Relaxed crystal structures

ZnN2H4Te (P21), relaxed in PBE:
{"group": "P2_1", "cell": {"a": 4.225, "b": 7.011, "c": 7.746, "beta": 100.6}, "sites": [["Zn", "2a", 0.2302, 0, 0.4556], ["N", "2a", 0.1379, 0.875, 0.2007], ["N", "2a", 0.3462, 0.9452, 0.0855], ["H", "2a", 0.1041, 0.3919, 0.8521], ["H", "2a", 0.1798, 0.7311, 0.2187], ["H", "2a", 0.2328, 0.9251, 0.9571], ["H", "2a", 0.3601, 0.0901, 0.1052], ["Te", "2a", 0.2114, 0.37, 0.3734]]}

K3ZnH5 (I4/mcm), relaxed in PBE:
{"group": "I4/mcm", "cell": {"a": 7.566, "c": 11.229}, "sites": [["K", "4a", 0, 0, 0.25], ["K", "8h", 0.6799, 0.1799, 0], ["Zn", "4b", 0, 0.5, 0.25], ["H", "4c", 0, 0, 0], ["H", "16l", 0.1246, 0.6246, 0.1618]]}

Zn(NH2)2 (I-42d), relaxed in PBE:
{"group": "I-42d", "cell": {"a": 5.603, "c": 9.359}, "sites": [["Zn", "4a", 0, 0, 0], ["N", "8d", 0.168, 0.25, 0.125], ["H", "16e", 0.2812, 0.3399, 0.0579]]}

Li3ZnH5 (I4/mcm), relaxed in PBE:
{"group": "I4/mcm", "cell": {"a": 5.914, "c": 9.388}, "sites": [["Li", "4a", 0, 0, 0.25], ["Li", "8h", 0.6896, 0.1896, 0], ["Zn", "4b", 0, 0.5, 0.25], ["H", "4c", 0, 0, 0], ["H", "16l", 0.151, 0.651, 0.1426]]}

Li2ZnH4 (Fd-3m), relaxed in PBE:
{"group": "Fd-3m", "origin": 2, "cell": {"a": 7.874}, "sites": [["Zn", "8a", 0.125, 0.125, 0.125], ["Li", "16d", 0.5, 0.5, 0.5], ["H", "32e", 0.2497, 0.2497, 0.2497]]}

NaZnH3 (Pm-3m), relaxed in PBE:
{"group": "Pm-3m", "cell": {"a": 3.684}, "sites": [["Na", "1a", 0, 0, 0], ["Zn", "1b", 0.5, 0.5, 0.5], ["H", "3c", 0, 0.5, 0.5]]}

LiZnH2(BH4) (Cc), relaxed in PBE:
{"group": "Cc", "cell": {"a": 12.049, "b": 5.864, "c": 5.04, "beta": 85.58}, "sites": [["Zn", "4a", 0.195, 0.1657, 0.281], ["Li", "4a", 0.8257, 0.1787, 0.3056], ["B", "4a", 0.0118, 0.2348, 0.2218], ["H", "4a", 0.2284, 0.0808, 0.6046], ["H", "4a", 0.2784, 0.3709, 0.1799], ["H", "4a", 0.0598, 0.2347, 0.4346], ["H", "4a", 0.0715, 0.2629, 0.0169], ["H", "4a", 0.9643, 0.0523, 0.2107], ["H", "4a", 0.9515, 0.4011, 0.2519]]}

Li3Zn2H5(BH4)2 (C2), relaxed in PBE:
{"group": "C2", "cell": {"a": 14.488, "b": 5.047, "c": 9.11, "beta": 141.39}, "sites": [["Zn", "4c", 0.1637, 0.5, 0.1222], ["Li", "2a", 0, -0.0108, 0], ["Li", "4c", 0.1284, -0.0313, 0.8705], ["B", "4c", 0.3814, 0.4387, 0.5347], ["H", "2a", 0, 0.3757, 0], ["H", "4c", 0.1469, 0.8189, 0.0854], ["H", "4c", 0.1998, 0.3268, 1.0198], ["H", "4c", 0.4179, 0.5659, 0.689], ["H", "4c", 0.4567, 0.2417, 0.6075], ["H", "4c", 0.394, 0.5915, 0.4466], ["H", "4c", 0.2538, 0.3602, 0.4023]]}
